Relaxed crystal structures

Cu2Co3O4 (R-3m), relaxed in r2SCAN+U:
{"group": "R-3m", "cell": {"a": 2.964, "c": 39.262}, "sites": [["Cu", "6c", 0, 0, 0.1442], ["Co", "3a", 0, 0, 0], ["Co", "6c", 0, 0, 0.2596], ["O", "6c", 0, 0, 0.0953], ["O", "6c", 0, 0, 0.3093]]}

Cu2Co3O4 (I-42m), relaxed in r2SCAN+U:
{"group": "I-42m", "cell": {"a": 4.598, "c": 10.339}, "sites": [["Cu", "4e", 0, 0, 0.1141], ["Co", "2b", 0, 0, 0.5], ["Co", "4d", 0, 0.5, 0.25], ["O", "8i", 0.2794, 0.2794, 0.1354]]}

Cu2Co3O4 (P1), relaxed in r2SCAN+U:
{"group": "P1", "cell": {"a": 6.364, "b": 6.377, "c": 25.305, "alpha": 90.06, "beta": 91.17, "gamma": 119.91}, "sites": [["Cu", "1a", 0, 0, 0], ["Cu", "1a", 0.0003, 0.4809, 0.9998], ["Cu", "1a", 0.2074, 0.3452, 0.9036], ["Cu", "1a", 0.2652, 0.8781, 0.8943], ["Cu", "1a", 0.3291, 0.697, 0.0846], ["Cu", "1a", 0.3309, 0.1075, 0.0846], ["Cu", "1a", 0.4052, 0.1938, 0.8113], ["Cu", "1a", 0.4049, 0.6978, 0.8115], ["Cu", "1a", 0.5019, 0.4905, 0.9989], ["Cu", "1a", 0.5592, 0.0212, 0.9728], ["Cu", "1a", 0.7397, 0.1047, 0.0836], ["Cu", "1a", 0.7688, 0.3786, 0.8998], ["Cu", "1a", 0.7687, 0.8799, 0.8994], ["Cu", "1a", 0.8348, 0.6582, 0.0842], ["Cu", "1a", 0.901, 0.1938, 0.8107], ["Cu", "1a", 0.9077, 0.6972, 0.8226], ["Co", "1a", 0.0006, 0.9903, 0.2879], ["Co", "1a", 0.0247, 0.5025, 0.4995], ["Co", "1a", 0.0263, 0.0051, 0.4994], ["Co", "1a", 0.0371, 0.5236, 0.7103], ["Co", "1a", 0.0378, 0.9952, 0.7099], ["Co", "1a", 0.154, 0.3138, 0.1839], ["Co", "1a", 0.1558, 0.8176, 0.1829], ["Co", "1a", 0.1776, 0.83, 0.3932], ["Co", "1a", 0.1807, 0.3304, 0.393], ["Co", "1a", 0.2039, 0.3428, 0.6099], ["Co", "1a", 0.2043, 0.8441, 0.602], ["Co", "1a", 0.5023, 0.4918, 0.2875], ["Co", "1a", 0.5029, 0.9919, 0.2878], ["Co", "1a", 0.5209, 0.5021, 0.4995], ["Co", "1a", 0.5253, 0.0036, 0.4961], ["Co", "1a", 0.549, 0.016, 0.7099], ["Co", "1a", 0.5656, 0.5262, 0.7106], ["Co", "1a", 0.6515, 0.8155, 0.1817], ["Co", "1a", 0.6577, 0.3155, 0.1816], ["Co", "1a", 0.6784, 0.8294, 0.3933], ["Co", "1a", 0.6809, 0.3312, 0.3933], ["Co", "1a", 0.6989, 0.8445, 0.6016], ["Co", "1a", 0.7015, 0.3396, 0.6021], ["Co", "1a", 0.9999, 0.4917, 0.2879], ["O", "1a", 0.008, 0.995, 0.3659], ["O", "1a", 0.0107, 0.4953, 0.3659], ["O", "1a", 0.0353, 0.015, 0.5778], ["O", "1a", 0.0376, 0.5039, 0.5778], ["O", "1a", 0.1638, 0.3229, 0.2619], ["O", "1a", 0.1666, 0.8236, 0.2609], ["O", "1a", 0.1749, 0.3273, 0.9779], ["O", "1a", 0.1859, 0.8333, 0.4713], ["O", "1a", 0.1866, 0.3348, 0.4711], ["O", "1a", 0.212, 0.3471, 0.6915], ["O", "1a", 0.2226, 0.8511, 0.6792], ["O", "1a", 0.2395, 0.3633, 0.8294], ["O", "1a", 0.3132, 0.6396, 0.1571], ["O", "1a", 0.3167, 0.1519, 0.1571], ["O", "1a", 0.4579, 0.9654, 0.0389], ["O", "1a", 0.5087, 0.9954, 0.3661], ["O", "1a", 0.5109, 0.4952, 0.3656], ["O", "1a", 0.5264, 0.5041, 0.5778], ["O", "1a", 0.5308, 0.0081, 0.5736], ["O", "1a", 0.5671, 0.0263, 0.7892], ["O", "1a", 0.6012, 0.046, 0.902], ["O", "1a", 0.6644, 0.3227, 0.2599], ["O", "1a", 0.6657, 0.8231, 0.26], ["O", "1a", 0.6889, 0.3391, 0.4714], ["O", "1a", 0.6907, 0.8331, 0.4714], ["O", "1a", 0.7046, 0.3372, 0.6792], ["O", "1a", 0.7069, 0.8523, 0.6789], ["O", "1a", 0.8206, 0.6496, 0.1564], ["O", "1a", 0.8247, 0.1496, 0.1556], ["O", "1a", 0.839, 0.66, 0.0119], ["O", "1a", 0.8847, 0.6845, 0.7526], ["O", "1a", 0.9316, 0.7102, 0.8952]]}

Cu2Co3O4 (Pc), relaxed in r2SCAN+U:
{"group": "Pn", "cell": {"a": 4.555, "b": 57.707, "c": 3.27, "beta": 90.06}, "sites": [["O", "2a", 0.4817, 0.0139, -0.0099], ["Co", "2a", 0.7281, 0.0139, 0.4903], ["O", "2a", -0.0183, 0.0417, 0.4901], ["Co", "2a", 0.2281, 0.0417, -0.0097], ["O", "2a", 0.4817, 0.0695, -0.0099], ["Co", "2a", 0.7281, 0.0695, 0.4903], ["O", "2a", -0.0183, 0.0973, 0.4901], ["Co", "2a", 0.2281, 0.0973, -0.0097], ["O", "2a", 0.4817, 0.1251, -0.01], ["Co", "2a", 0.7281, 0.1251, 0.4903], ["O", "2a", -0.0182, 0.1528, 0.49], ["Co", "2a", 0.2282, 0.1529, -0.0097], ["O", "2a", 0.4817, 0.1807, -0.01], ["Co", "2a", 0.7281, 0.1806, 0.4902], ["O", "2a", -0.018, 0.2084, 0.4899], ["Co", "2a", 0.2283, 0.2085, -0.0098], ["O", "2a", 0.4814, 0.2364, -0.0103], ["Co", "2a", 0.7278, 0.2361, 0.4899], ["O", "2a", -0.0173, 0.2638, 0.4894], ["Co", "2a", 0.2287, 0.2643, -0.0103], ["O", "2a", 0.482, 0.2922, -0.0115], ["Co", "2a", 0.7264, 0.2914, 0.4902], ["O", "2a", 0, 0.3182, 0.5], ["Co", "2a", 0.2397, 0.3209, -0.0029], ["O", "2a", 0.3947, 0.3529, 0.1149], ["Cu", "2a", 0.7221, 0.3401, 0.3703], ["Cu", "2a", 0.6317, 0.3751, 0.866], ["Cu", "2a", 0.1429, 0.3739, 0.361], ["O", "2a", 0.8951, 0.3952, 0.6126], ["Cu", "2a", 0.1488, 0.416, 0.8607], ["Cu", "2a", 0.6484, 0.4163, 0.3608], ["O", "2a", 0.3975, 0.4371, 0.1084], ["Cu", "2a", 0.6467, 0.4581, 0.8583], ["Cu", "2a", 0.1468, 0.458, 0.3582], ["O", "2a", 0.8973, 0.479, 0.6078], ["Cu", "2a", 0.1476, 0.5, 0.8578]]}

Cu2Co3O4 (Pc), relaxed in r2SCAN+U:
{"group": "Pn", "cell": {"a": 4.58, "b": 14.285, "c": 3.266, "beta": 90.01}, "sites": [["O", "2a", 0.983, 0.0545, 0.4884], ["Co", "2a", 0.2287, 0.0574, 0.9886], ["O", "2a", 0.483, 0.1697, 0.989], ["Co", "2a", 0.7273, 0.1658, 0.4913], ["O", "2a", 0.0009, 0.2737, 0.5061], ["Co", "2a", 0.2407, 0.2853, 0.9976], ["O", "2a", 0.3955, 0.4138, 0.1296], ["Cu", "2a", 0.7217, 0.3617, 0.3808], ["Cu", "2a", 0.6357, 0.5034, 0.8788]]}

Cu2Co3O4 (Pca21), relaxed in r2SCAN+U:
{"group": "Pca2_1", "cell": {"a": 5.651, "b": 28.804, "c": 5.326}, "sites": [["Co", "4a", 0.9158, 0.0279, 0.5145], ["O", "4a", 0.9153, 0.0277, 0.8898], ["Co", "4a", 0.4154, 0.0832, 0.5142], ["O", "4a", 0.4157, 0.0834, 0.8895], ["Co", "4a", 0.914, 0.1389, 0.514], ["O", "4a", 0.9171, 0.139, 0.8893], ["Co", "4a", 0.4108, 0.1945, 0.5121], ["O", "4a", 0.42, 0.1945, 0.8873], ["Co", "4a", 0.9047, 0.2496, 0.5102], ["O", "4a", 0.9277, 0.2507, 0.8836], ["Co", "4a", 0.3947, 0.3066, 0.5], ["O", "4a", 0.4284, 0.3044, 0.8735], ["O", "4a", 0.511, 0.3705, 0.4203], ["Cu", "4a", 0.8212, 0.3463, 0.4101], ["Cu", "4a", 0.4948, 0.415, 0.1721], ["Cu", "4a", 0.4975, 0.4165, 0.662], ["O", "4a", 0.4891, 0.4591, 0.9206], ["Cu", "4a", 0.7408, 0.4996, 0.9215]]}

Cu2Co3O4 (P2), relaxed in r2SCAN+U:
{"group": "P2", "cell": {"a": 3.302, "b": 4.627, "c": 7.119, "beta": 96.85}, "sites": [["O", "1a", 0, 0.483, 0], ["Co", "1c", 0.5, 0.7223, 0], ["O", "2e", 0.5402, 0.0073, 0.2128], ["Co", "2e", 0.0549, 0.2414, 0.239], ["O", "1b", 0, 0.4113, 0.5], ["Cu", "2e", 0.7182, 0.7138, 0.3726]]}

Cu2Co3O4 (Pca21), relaxed in r2SCAN+U:
{"group": "Pca2_1", "cell": {"a": 5.63, "b": 14.345, "c": 5.34}, "sites": [["Cu", "4a", 0.0025, 0.0022, 0], ["Cu", "4a", 0.1793, 0.8604, 0.2427], ["Co", "4a", 0.091, 0.4431, 0.3457], ["Co", "4a", 0.0968, 0.6659, 0.3429], ["Co", "4a", 0.1044, 0.2182, 0.336], ["O", "4a", 0.0111, 0.9104, 0.7547], ["O", "4a", 0.0706, 0.224, 0.7059], ["O", "4a", 0.0708, 0.6694, 0.7157], ["O", "4a", 0.0771, 0.4452, 0.72]]}
